Relaxed structures: Fm-3m Al(110) on Cmce KO(111)

10 cells of Al(110) on 3 of KO(111), with [001] along [11-2]; the film is strained by +3.0% and +0.2% in the plane and −0.9% along its normal. The learned potential PET-MAD placed the film on the substrate, for up to three pairs of terminations. DFT then relaxed up to 6 Å on each side of the interface, with the rest of the substrate held and the rest of the film rigid, and the same atoms of each slab alone.

The interface (Al90K60O60), relaxed in r2SCAN+rVV10:
210
Lattice="-0.175 8.017 0 -14.4006 0 0 0 0 44.8" pbc="T T F"
K -10.59 3.9 6.676
K -5.79 3.9 6.676
K -0.989 3.9 6.676
O -12.985 4.815 7.231
O -8.185 4.815 7.231
O -3.385 4.815 7.231
K -12.213 7.412 7.188
K -7.413 7.412 7.188
K -2.613 7.412 7.188
O -10.571 1.532 7.821
O -5.771 1.532 7.821
O -0.971 1.532 7.821
O -9.694 0.316 7.965
O -4.894 0.316 7.965
O -0.094 0.316 7.965
K -12.981 2.437 8.488
K -8.181 2.437 8.488
K -3.381 2.437 8.488
O -12.129 5.035 8.459
O -7.329 5.035 8.459
O -2.529 5.035 8.459
K -14.504 5.983 9.18
K -9.703 5.983 9.18
K -4.903 5.983 9.18
K -10.493 1.014 10.404
K -5.693 1.014 10.404
K -0.893 1.014 10.404
O -12.879 1.936 11.101
O -8.079 1.936 11.101
O -3.279 1.936 11.101
K -12.056 4.49 11.095
K -7.256 4.49 11.095
K -2.456 4.49 11.095
O -10.567 6.648 11.624
O -5.767 6.648 11.624
O -0.967 6.648 11.624
O -14.484 5.428 11.776
O -9.684 5.428 11.776
O -4.883 5.428 11.776
O -11.996 2.13 12.307
O -7.196 2.13 12.307
O -2.396 2.13 12.307
K -12.977 7.585 12.312
K -8.177 7.585 12.312
K -3.377 7.585 12.312
K -14.386 3.055 13.01
K -9.586 3.055 13.01
K -4.786 3.055 13.01
K -10.489 6.15 14.234
K -5.689 6.15 14.234
K -0.889 6.15 14.234
K -11.899 1.62 14.931
K -7.099 1.62 14.931
K -2.298 1.62 14.931
O -12.88 7.075 14.937
O -8.079 7.075 14.937
O -3.279 7.075 14.937
O -10.392 3.777 15.468
O -5.592 3.777 15.468
O -0.792 3.777 15.468
O -14.309 2.557 15.619
O -9.509 2.557 15.619
O -4.708 2.557 15.619
K -12.802 4.715 16.156
K -8.002 4.715 16.156
K -3.202 4.715 16.156
O -11.996 7.276 16.15
O -7.196 7.276 16.15
O -2.396 7.276 16.15
K -14.211 0.185 16.853
K -9.411 0.185 16.853
K -4.611 0.185 16.853
K -10.314 3.279 18.077
K -5.514 3.279 18.077
K -0.714 3.279 18.077
O -12.705 4.205 18.781
O -7.904 4.205 18.781
O -3.104 4.205 18.781
K -11.899 6.767 18.775
K -7.099 6.767 18.775
K -2.298 6.767 18.775
O -10.217 0.907 19.311
O -5.417 0.907 19.311
O -0.617 0.907 19.311
O -14.319 7.709 19.449
O -9.514 7.713 19.446
O -4.715 7.712 19.456
K -12.64 1.843 19.999
K -7.843 1.847 20.016
K -3.042 1.845 20.019
O -11.824 4.405 19.98
O -7.024 4.403 19.981
O -2.226 4.402 19.984
K -9.406 5.34 20.642
K -4.611 5.332 20.65
K -14.205 5.337 20.654
K -10.2 0.343 21.912
K -5.395 0.35 21.932
K -0.599 0.338 21.922
O -12.605 1.284 22.612
O -7.79 1.298 22.639
K -11.752 3.946 22.625
K -2.141 3.942 22.644
O -2.996 1.277 22.672
K -6.951 3.925 22.655
O -10.193 6.039 23.071
O -5.39 6.04 23.057
O -0.588 6.044 23.08
O -4.562 4.846 23.25
O -9.348 4.853 23.216
O -14.145 4.864 23.256
O -11.693 1.562 23.745
O -6.938 1.521 23.831
O -2.078 1.548 23.803
K -7.87 6.943 24.029
K -3.093 6.942 24.066
K -12.656 6.971 24.062
K -14.102 2.489 24.415
K -9.333 2.5 24.418
K -4.488 2.502 24.433
Al -10.66 0.638 27.113
Al -7.734 0.7 27.109
Al -2.002 0.715 27.055
Al -13.614 4.732 27.122
Al -10.74 4.72 27.092
Al -7.846 4.685 27.108
Al -2.088 4.674 27.086
Al -4.98 4.753 27.112
Al -13.52 0.628 27.2
Al -4.888 0.6 27.182
Al -12.125 2.686 28.398
Al -9.257 2.68 28.393
Al -6.35 2.689 28.407
Al -3.499 2.683 28.397
Al -0.6 2.686 28.408
Al -9.325 6.693 28.416
Al -3.544 6.689 28.427
Al -0.721 6.685 28.432
Al -12.206 6.68 28.454
Al -6.479 6.682 28.451
Al -13.527 0.676 29.914
Al -10.638 0.679 29.887
Al -7.768 0.685 29.887
Al -4.879 0.673 29.907
Al -2.003 0.686 29.873
Al -13.613 4.682 29.893
Al -10.725 4.68 29.878
Al -7.855 4.674 29.882
Al -4.967 4.688 29.89
Al -2.091 4.673 29.874
Al -12.124 2.683 31.262
Al -9.247 2.681 31.265
Al -6.367 2.682 31.265
Al -3.485 2.682 31.264
Al -0.61 2.682 31.269
Al -12.21 6.684 31.276
Al -9.334 6.685 31.265
Al -6.457 6.684 31.274
Al -3.568 6.686 31.269
Al -0.7 6.683 31.269
Al -13.523 0.675 32.714
Al -10.643 0.675 32.714
Al -7.763 0.675 32.714
Al -4.883 0.675 32.714
Al -2.003 0.675 32.714
Al -13.61 4.684 32.714
Al -10.73 4.684 32.714
Al -7.85 4.684 32.714
Al -4.97 4.684 32.714
Al -2.09 4.684 32.714
Al -12.126 2.678 34.133
Al -9.246 2.678 34.133
Al -6.366 2.678 34.133
Al -3.486 2.678 34.133
Al -0.606 2.678 34.133
Al -12.214 6.686 34.133
Al -9.334 6.686 34.133
Al -6.454 6.686 34.133
Al -3.573 6.686 34.133
Al -0.693 6.686 34.133
Al -13.522 0.674 35.486
Al -10.642 0.674 35.486
Al -7.762 0.674 35.486
Al -4.882 0.674 35.486
Al -2.002 0.674 35.486
Al -13.61 4.683 35.486
Al -10.73 4.683 35.486
Al -7.85 4.683 35.486
Al -4.97 4.683 35.486
Al -2.089 4.683 35.486
Al -12.128 2.679 36.951
Al -9.248 2.679 36.951
Al -6.367 2.679 36.951
Al -3.487 2.679 36.951
Al -0.607 2.679 36.951
Al -12.215 6.687 36.951
Al -9.335 6.687 36.951
Al -6.455 6.687 36.951
Al -3.575 6.687 36.951
Al -0.695 6.687 36.951
Al -13.523 0.672 38.233
Al -10.643 0.672 38.233
Al -7.763 0.672 38.233
Al -4.883 0.672 38.233
Al -2.003 0.672 38.233
Al -13.611 4.681 38.233
Al -10.73 4.681 38.233
Al -7.85 4.681 38.233
Al -4.97 4.681 38.233
Al -2.09 4.681 38.233

The strained slab of Fm-3m Al(110) alone (Al90), relaxed in r2SCAN+rVV10:
90
Lattice="-0.175 8.017 0 -14.4006 0 0 0 0 25.6" pbc="T T F"
Al -13.523 0.674 7.176
Al -10.643 0.674 7.176
Al -7.763 0.674 7.176
Al -4.883 0.674 7.176
Al -2.003 0.674 7.176
Al -13.611 4.682 7.176
Al -10.731 4.682 7.176
Al -7.85 4.682 7.176
Al -4.97 4.682 7.176
Al -2.09 4.682 7.176
Al -12.127 2.678 8.487
Al -9.247 2.678 8.487
Al -6.367 2.678 8.487
Al -3.486 2.678 8.487
Al -0.606 2.678 8.487
Al -12.214 6.686 8.487
Al -9.334 6.686 8.487
Al -6.454 6.686 8.487
Al -3.574 6.686 8.487
Al -0.694 6.686 8.487
Al -13.523 0.674 9.959
Al -10.643 0.674 9.959
Al -7.763 0.674 9.959
Al -4.883 0.674 9.959
Al -2.003 0.674 9.959
Al -13.611 4.682 9.959
Al -10.731 4.682 9.959
Al -7.851 4.682 9.959
Al -4.971 4.682 9.959
Al -2.09 4.682 9.959
Al -12.127 2.678 11.344
Al -9.247 2.678 11.344
Al -6.367 2.678 11.344
Al -3.487 2.679 11.344
Al -0.607 2.678 11.344
Al -12.215 6.687 11.344
Al -9.335 6.687 11.344
Al -6.454 6.687 11.344
Al -3.574 6.687 11.344
Al -0.694 6.687 11.344
Al -13.524 0.674 12.794
Al -10.643 0.674 12.794
Al -7.763 0.674 12.794
Al -4.883 0.674 12.794
Al -2.003 0.674 12.794
Al -13.611 4.683 12.794
Al -10.731 4.683 12.794
Al -7.851 4.683 12.794
Al -4.971 4.683 12.794
Al -2.091 4.683 12.794
Al -12.127 2.677 14.214
Al -9.247 2.677 14.214
Al -6.367 2.677 14.214
Al -3.487 2.677 14.214
Al -0.607 2.677 14.214
Al -12.214 6.685 14.214
Al -9.334 6.685 14.214
Al -6.454 6.685 14.214
Al -3.574 6.685 14.214
Al -0.694 6.685 14.214
Al -13.523 0.673 15.567
Al -10.643 0.673 15.567
Al -7.763 0.673 15.567
Al -4.883 0.673 15.567
Al -2.002 0.673 15.567
Al -13.61 4.681 15.567
Al -10.73 4.681 15.567
Al -7.85 4.681 15.567
Al -4.97 4.681 15.567
Al -2.09 4.681 15.567
Al -12.128 2.678 17.031
Al -9.248 2.678 17.031
Al -6.368 2.678 17.031
Al -3.488 2.678 17.031
Al -0.608 2.678 17.031
Al -12.216 6.686 17.031
Al -9.336 6.686 17.031
Al -6.455 6.686 17.031
Al -3.575 6.686 17.031
Al -0.695 6.686 17.031
Al -13.524 0.671 18.313
Al -10.644 0.671 18.313
Al -7.763 0.671 18.313
Al -4.883 0.671 18.313
Al -2.003 0.671 18.313
Al -13.611 4.68 18.313
Al -10.731 4.68 18.313
Al -7.851 4.68 18.313
Al -4.971 4.68 18.313
Al -2.091 4.68 18.313
